Relaxed crystal structures

PbMnO3 (P2/c), relaxed in r2SCAN+rVV10:
{"group": "P2/c", "cell": {"a": 10.239, "b": 5.627, "c": 4.915, "beta": 97.38}, "sites": [["Pb", "4g", 0.371, 0.2215, 0.4677], ["Mn", "2e", 0, 0.1255, 0.25], ["Mn", "2e", 0, 0.6244, 0.25], ["O", "4g", 0.0955, 0.3755, 0.1085], ["O", "4g", 0.0959, 0.124, 0.6083], ["O", "4g", 0.406, 0.1875, 0.9718]]}

CoMnO3 (R-3), relaxed in r2SCAN+rVV10:
{"group": "R-3", "cell": {"a": 4.891, "c": 13.585}, "sites": [["Co", "6c", 0, 0, 0.3584], ["Mn", "6c", 0, 0, 0.1564], ["O", "18f", 0.3165, 0.0183, 0.2449]]}

NiMn2O4 (Imma), relaxed in r2SCAN+rVV10:
{"group": "Imma", "cell": {"a": 5.864, "b": 5.846, "c": 8.421}, "sites": [["Mn", "4e", 0, 0.25, 0.3658], ["Mn", "4a", 0, 0, 0], ["Ni", "4d", 0.25, 0.25, 0.75], ["O", "8h", 0, -0.0167, 0.2251], ["O", "8i", 0.2204, 0.25, -0.0036]]}

MnFe2O4 (Fd-3m), relaxed in r2SCAN+rVV10:
{"group": "Fd-3m", "origin": 2, "cell": {"a": 8.434}, "sites": [["Mn", "8a", 0.125, 0.125, 0.125], ["Fe", "16d", 0.5, 0.5, 0.5], ["O", "32e", 0.259, 0.259, 0.259]]}

Mn2Fe2O5 (Cmcm), relaxed in r2SCAN+rVV10:
{"group": "Cmcm", "cell": {"a": 2.906, "b": 9.834, "c": 12.607}, "sites": [["Mn", "4a", 0, 0, 0], ["Fe", "8f", 0, 0.2606, 0.1168], ["Mn", "4c", 0, 0.5079, 0.25], ["O", "4c", 0, 0.1589, 0.25], ["O", "8f", 0, 0.3564, 0.5467], ["O", "8f", 0, 0.0981, 0.643]]}

Pb2MnReO6 (R3m), relaxed in r2SCAN+rVV10:
{"group": "R3m", "cell": {"a": 5.677, "c": 14.011}, "sites": [["Pb", "3a", 0, 0, 0], ["Pb", "3a", 0, 0, 0.4987], ["Mn", "3a", 0, 0, 0.7357], ["Re", "3a", 0, 0, 0.2289], ["O", "9b", 0.1635, 0.8365, 0.2996], ["O", "9b", 0.1796, 0.8204, 0.8086]]}

Pb2MnTcO6 (Fm-3m), relaxed in r2SCAN+rVV10:
{"group": "Fm-3m", "cell": {"a": 7.785}, "sites": [["Pb", "8c", 0.25, 0.25, 0.25], ["Mn", "4a", 0, 0, 0], ["Tc", "4b", 0.5, 0.5, 0.5], ["O", "24e", 0.2439, 0, 0]]}

Mn2Fe6O11 (P1), relaxed in r2SCAN+rVV10:
{"group": "P1", "cell": {"a": 5.041, "b": 5.438, "c": 7.277, "alpha": 84.02, "beta": 90.5, "gamma": 89.86}, "sites": [["Mn", "1a", 0, 0.7106, 0.3553], ["Mn", "1a", 0.5165, 0.8194, 0.1457], ["Fe", "1a", 0.5147, 0.2318, 0.8544], ["Fe", "1a", 0.0152, 0.3043, 0.6542], ["Fe", "1a", 0.0124, 0.2891, 0.1517], ["Fe", "1a", 0.5075, 0.7995, 0.6497], ["Fe", "1a", 0.0167, 0.7301, 0.8596], ["Fe", "1a", 0.5156, 0.209, 0.3612], ["O", "1a", 0.8219, 0.019, 0.7566], ["O", "1a", 0.8733, 0.3676, 0.4041], ["O", "1a", 0.3594, 0.8654, 0.9016], ["O", "1a", 0.8749, 0.6645, 0.1101], ["O", "1a", 0.3593, 0.179, 0.5968], ["O", "1a", 0.7103, 0.5168, 0.7556], ["O", "1a", 0.1919, -0.0086, 0.2562], ["O", "1a", 0.1633, 0.6667, 0.5913], ["O", "1a", 0.6525, 0.1858, 0.1055], ["O", "1a", 0.1738, 0.366, 0.9144], ["O", "1a", 0.6504, 0.8503, 0.4064]]}

Mn2Fe6O11 (P1), relaxed in r2SCAN+rVV10:
{"group": "P1", "cell": {"a": 4.968, "b": 5.493, "c": 7.228, "alpha": 84.84, "beta": 90.03, "gamma": 88.21}, "sites": [["Fe", "1a", 0, 0.7106, 0.3553], ["Mn", "1a", 0.4893, 0.8072, 0.1515], ["Fe", "1a", 0.4979, 0.2103, 0.8545], ["Mn", "1a", -0.0078, 0.3035, 0.651], ["Fe", "1a", -0.0105, 0.2872, 0.1495], ["Fe", "1a", 0.4952, 0.788, 0.6453], ["Fe", "1a", -0.0062, 0.7182, 0.8585], ["Fe", "1a", 0.4898, 0.2106, 0.3585], ["O", "1a", 0.7964, -0.0001, 0.7498], ["O", "1a", 0.8566, 0.3541, 0.4034], ["O", "1a", 0.3446, 0.8451, 0.9102], ["O", "1a", 0.8241, 0.6568, 0.0969], ["O", "1a", 0.3267, 0.1613, 0.5975], ["O", "1a", 0.6938, 0.4911, 0.7441], ["O", "1a", 0.1827, -0.0113, 0.2428], ["O", "1a", 0.1549, 0.6583, 0.5952], ["O", "1a", 0.6341, 0.1773, 0.102], ["O", "1a", 0.1484, 0.3517, 0.9067], ["O", "1a", 0.6263, 0.8389, 0.3932]]}

Pb2MnTcO6 (P63mc), relaxed in r2SCAN+rVV10:
{"group": "P6_3mc", "cell": {"a": 5.602, "c": 9.388}, "sites": [["Pb", "2a", 0, 0, 0], ["Pb", "2b", "1/3", "2/3", 0.212], ["Mn", "2b", "1/3", "2/3", 0.5448], ["Tc", "2b", "1/3", "2/3", 0.8237], ["O", "6c", 0.493, 0.507, 0.4308], ["O", "6c", 0.182, 0.818, 0.6738]]}

Pb3Mn2Ru2O12 (P-4m2), relaxed in r2SCAN+rVV10:
{"group": "P-4m2", "cell": {"a": 5.416, "c": 7.667}, "sites": [["Pb", "1b", 0.5, 0.5, 0], ["Pb", "1c", 0.5, 0.5, 0.5], ["Pb", "1d", 0, 0, 0.5], ["Mn", "2g", 0, 0.5, 0.2423], ["Ru", "2g", 0, 0.5, 0.7581], ["O", "2g", 0, 0.5, 0.0051], ["O", "2g", 0, 0.5, 0.4991], ["O", "8l", 0.2514, 0.2587, 0.2555]]}

Mn2Fe6O11 (P1), relaxed in r2SCAN+U:
{"group": "P1", "cell": {"a": 5.138, "b": 5.466, "c": 7.357, "alpha": 84.18, "beta": 90.21, "gamma": 90.15}, "sites": [["Mn", "1a", 0, 0.7106, 0.3553], ["Mn", "1a", 0.5156, 0.8101, 0.1431], ["Fe", "1a", 0.5076, 0.2221, 0.8514], ["Fe", "1a", 0.0139, 0.2977, 0.6521], ["Fe", "1a", -0.0065, 0.2793, 0.1461], ["Fe", "1a", 0.5082, 0.7931, 0.6486], ["Fe", "1a", 0.0152, 0.7214, 0.8561], ["Fe", "1a", 0.5171, 0.2027, 0.3644], ["O", "1a", 0.8168, 0.0104, 0.755], ["O", "1a", 0.8883, 0.3649, 0.4005], ["O", "1a", 0.3553, 0.8581, 0.8963], ["O", "1a", 0.8903, 0.6547, 0.1102], ["O", "1a", 0.3575, 0.1706, 0.6014], ["O", "1a", 0.7105, 0.5089, 0.7554], ["O", "1a", 0.1817, -0.0029, 0.2559], ["O", "1a", 0.1607, 0.6608, 0.5931], ["O", "1a", 0.646, 0.1824, 0.102], ["O", "1a", 0.1681, 0.3576, 0.9113], ["O", "1a", 0.6414, 0.8335, 0.4062]]}

Mn2Fe6O11 (P2), relaxed in r2SCAN+rVV10:
{"group": "P2", "cell": {"a": 5.407, "b": 5.038, "c": 7.238, "beta": 96.28}, "sites": [["Mn", "2e", 0.2022, 0.99, 0.9042], ["Fe", "2e", 0.2992, 0.4882, 0.1045], ["Fe", "2e", 0.7866, -0.005, 0.6003], ["Fe", "2e", 0.7139, 0.4909, 0.3938], ["O", "1d", 0.5, 0.7984, 0.5], ["O", "1b", 0, 0.6877, 0.5], ["O", "1c", 0.5, 0.1584, 0], ["O", "2e", 0.8564, 0.8536, 0.8531], ["O", "2e", 0.3407, 0.338, 0.3461], ["O", "2e", 0.1533, 0.1438, 0.663], ["O", "2e", 0.6706, 0.6231, 0.1473]]}

Mn2Fe6O11 (C2/m), relaxed in r2SCAN+rVV10:
{"group": "C2/m", "cell": {"a": 12.545, "b": 3.011, "c": 12.178, "beta": 118.46}, "sites": [["Mn", "4i", 0.8894, 0, 0.3503], ["Fe", "4i", 0.0116, 0, 0.1562], ["Fe", "4i", 0.7209, 0, 0.099], ["Fe", "4i", 0.6346, 0, 0.4403], ["O", "4i", 0.5888, 0, 0.1348], ["O", "4i", 0.85, 0, 0.0323], ["O", "4i", 0.3107, 0, 0.2177], ["O", "4i", 0.0427, 0, 0.3215], ["O", "4i", 0.7884, 0, 0.4339], ["O", "2d", 0, 0.5, 0.5]]}
